Relaxed structures from a DFT study of these cases:
- an O vacancy with added NH near the interface of amorphous HfO2 on amorphous In2O3
- an O vacancy near the interface of amorphous HfO2 on amorphous In2O3

They can include metastable forms and reference structures, such as a clean host or a free molecule. Learned potentials proposed many of the starting structures, and made any amorphous part.

A periodic cell (Hf40In52O158), relaxed in r2SCAN:
250
Lattice="11 0 0 0 11 0 0 0 26.2338" pbc="T T T"
O 7.712 3.665 0.027
Hf 7.683 8.057 0.206
Hf 5.75 5.301 0.341
O 9.514 7.125 0.275
O 5.744 9.346 0.329
O 10.95 4.54 0.426
In 1.848 5.592 0.409
O 4.005 6.249 0.47
O 0.986 0.818 0.569
In 9.778 0.189 0.666
O 7.664 0.871 0.762
O 2.679 3.606 1.004
O 2.689 9.655 1.047
In 4.073 8.15 1.24
In 5.666 0.248 1.425
In 0.701 2.868 1.416
O 3.727 1.206 1.62
O 6.669 6.923 1.576
O 8.626 9.348 1.61
In 10.771 8.238 1.811
O 9.835 1.958 1.946
O 1.629 7.163 1.935
In 7.841 2.818 2.075
O 5.599 4.478 2.153
In 2.047 0.11 2.425
O 6.052 1.911 2.686
In 4.163 3 2.707
O 0.949 4.7 2.916
O 0.2 10.064 3.015
O 8.166 4.635 3.201
O 1.289 1.909 3.308
O 4.315 7.421 3.288
In 7.508 9.234 3.304
O 5.61 10.15 3.302
In 6.301 5.996 3.455
In 10.1 5.313 3.586
In 2.363 6.363 3.698
O 10.06 7.419 3.668
In 10.227 1.465 3.997
O 8.195 1.977 4.138
O 3.478 4.49 4.143
O 7.136 7.611 4.429
O 2.654 10.539 4.5
In 6.304 0.919 4.637
In 1.568 3.559 4.644
O 4.297 1.999 4.679
In 4.244 9.019 4.762
O 10.391 3.438 4.901
O 7.925 10.418 4.945
In 0.775 9.534 4.988
O 2.259 7.993 5.145
In 8.116 3.722 5.338
O 6.31 5.08 5.415
O 1.287 5.569 5.527
In 8.91 7.555 5.557
O 10.724 0.441 5.716
O 9.192 5.536 5.673
In 4.746 3.709 5.839
O 5.076 10.683 6.139
In 3.187 0.846 6.154
O 6.647 2.455 6.243
O 1.826 2.544 6.44
O 10.362 8.846 6.438
O 4.596 7.927 6.597
In 9.003 10.524 6.685
In 10.771 4.844 6.863
In 2.612 6.717 6.891
O 7.596 7.914 7.147
O 4.122 5.21 7.218
In 5.973 6.361 7.203
O 4.191 2.335 7.502
In 0.334 1.611 7.595
O 9.81 3.139 7.685
O 1.89 10.917 7.667
In 5.699 9.41 7.829
In 6.035 1.467 7.977
O 1.503 5.004 8.124
O 7.411 10.824 8.057
O 10.121 0.105 8.427
O 1.572 7.694 8.395
O 9.842 5.998 8.485
In 2.952 3.639 8.562
O 7.213 5.194 8.625
In 0.458 9.403 8.576
O 4.726 10.971 9.039
In 8.22 7.253 9.067
O 5.952 7.74 9.065
O 1.526 2.17 9.416
In 9.045 3.986 9.465
In 0.642 6.192 9.579
O 9.675 8.792 9.646
In 2.732 0.387 9.666
O 6.521 2.347 9.772
In 8.648 10.903 10.017
O 4.064 4.333 10.114
In 6.092 4.401 10.229
O 1.443 9.953 10.439
O 9.426 1.932 10.647
O 10.731 4.571 10.583
O 6.751 10.095 10.827
In 5.576 0.851 10.998
In 5.74 8.048 11.12
In 0.438 2.704 11.232
O 3.643 7.437 11.182
O 7.949 7.378 11.171
O 7.95 4.34 11.321
O 3.596 1.169 11.436
O 0.64 7.074 11.448
O 5.805 5.924 11.695
In 9.8 8.249 11.757
In 3.735 5.426 11.934
In 2.086 8.583 11.873
O 1.976 4.223 12.029
O 9.138 10.271 12.017
In 8.391 2.65 12.479
O 6.856 1.242 12.558
In 0.235 5.389 12.817
In 7.663 5.95 12.788
O 0.98 1.444 12.909
In 2.998 2.456 13.088
O 10.326 3.562 13.059
O 4.668 3.679 13.083
O 5.914 8.766 13.107
In 7.303 10.309 13.239
O 9.556 6.782 13.314
O 0.294 8.993 13.329
In 10.43 10.904 13.488
O 3.205 9.012 13.557
O 3.885 6.097 14.033
O 9.267 1.544 14.122
O 7.372 3.712 14.231
O 6.435 6.288 14.504
O 3.609 1.116 14.642
O 1.636 3.8 14.595
O 0.793 6.395 14.649
Hf 4.721 8.015 14.607
O 8.903 9.422 14.689
In 2.299 10.434 14.708
Hf 0.153 2.568 14.798
Hf 5.471 4.391 14.766
Hf 10.497 7.96 15.117
O 6.901 0.38 15.17
O 0.514 0.398 15.251
Hf 2.466 5.6 15.493
Hf 8.005 2.3 15.68
O 9.794 3.653 15.796
O 6.317 8.558 15.781
O 3.74 3.982 15.864
O 1.251 8.753 15.881
O 9.022 6.543 15.962
O 3.957 9.817 15.976
Hf 4.988 0.684 16.15
O 5.965 2.626 16.234
O 3.55 7.212 16.264
Hf 7.123 6.896 16.499
Hf 8.023 10.084 16.534
O 9.093 0.85 16.67
O 5.803 5.34 16.703
O 0.956 2.171 16.866
O 10.095 9.464 17.032
Hf 9.473 4.949 17.338
O 1.824 5.016 17.348
Hf 2.673 8.741 17.295
Hf 0.002 0.401 17.362
Hf 2.691 3.098 17.391
O 8.106 3.275 17.53
O 6.166 10.648 17.454
O 3.629 1.169 17.632
O 7.899 8.362 17.75
Hf 6.318 3.997 18.027
O 10.648 6.699 17.964
O 1.658 10.467 18.129
O 7.71 5.656 18.293
O 4.451 3.397 18.475
O 10.627 4.268 18.78
O 2.146 7.531 18.772
Hf 9.825 8.4 18.835
O 8.276 10.441 18.838
O 3.886 9.284 19.044
O 10.481 1.29 19.177
Hf 1.137 5.801 19.196
O 5.806 7.63 19.161
Hf 6.385 9.621 19.15
O 2.075 3.145 19.427
Hf 3.17 0.173 19.455
O 5.184 0.13 19.847
O 3.211 5.563 19.786
O 6.103 4.413 20.11
O 8.742 7.363 20.082
Hf 0.158 2.934 20.199
Hf 3.835 7.43 20.166
O 10.411 9.804 20.218
Hf 7.008 6.364 20.297
Hf 8.982 0.486 20.415
Hf 3.996 3.67 20.416
O 0.238 7.368 20.461
O 7.271 1.732 20.705
O 3.603 1.663 20.936
O 0.342 4.841 21.122
O 7.086 10.07 21.114
O 1.925 10.668 21.123
O 8.469 5.05 21.207
O 9.55 2.424 21.374
O 5.315 6.782 21.429
Hf 0.792 9.019 21.598
Hf 5.673 0.806 21.652
Hf 7.458 3.459 21.846
Hf 9.814 6.483 21.812
O 2.678 7.952 21.759
O 1.042 2.385 22.038
O 3.108 4.489 22.038
O 5.388 2.811 22.2
O 7.727 7.413 22.18
O 9.281 0.039 22.383
O 9.954 8.453 22.604
O 4.25 10.829 22.728
Hf 2.467 0.991 22.794
Hf 8.008 9.453 22.878
Hf 1.267 4.368 23
O 0.692 6.436 23.038
O 6.398 4.829 23.091
Hf 10.209 1.694 23.31
Hf 6.218 6.83 23.373
O 6.771 0.312 23.577
O 8.175 2.811 23.591
Hf 4.412 4.267 23.589
O 6.123 8.837 23.693
O 1.134 8.989 23.692
O 0.787 0.51 23.836
O 4.35 6.338 23.829
Hf 2.51 7.251 23.838
O 2.991 2.696 23.863
O 9.368 6.171 23.933
O 10.737 3.551 24.031
O 2.381 5.147 24.52
Hf 10.423 7.823 24.648
Hf 4.958 10.249 24.561
O 8.57 8.948 24.797
O 3.106 0.35 24.861
O 3.46 8.816 24.865
O 9.308 1.092 25.057
Hf 7.368 1.713 25.11
In 9.377 4.63 25.319
O 6.832 6.527 25.322
O 4.998 3.772 25.473
O 1.248 7.332 25.52
Hf 1.706 10.033 25.458
O 5.431 1.036 25.633
In 3.502 2.163 25.894
O 10.843 9.46 26.207
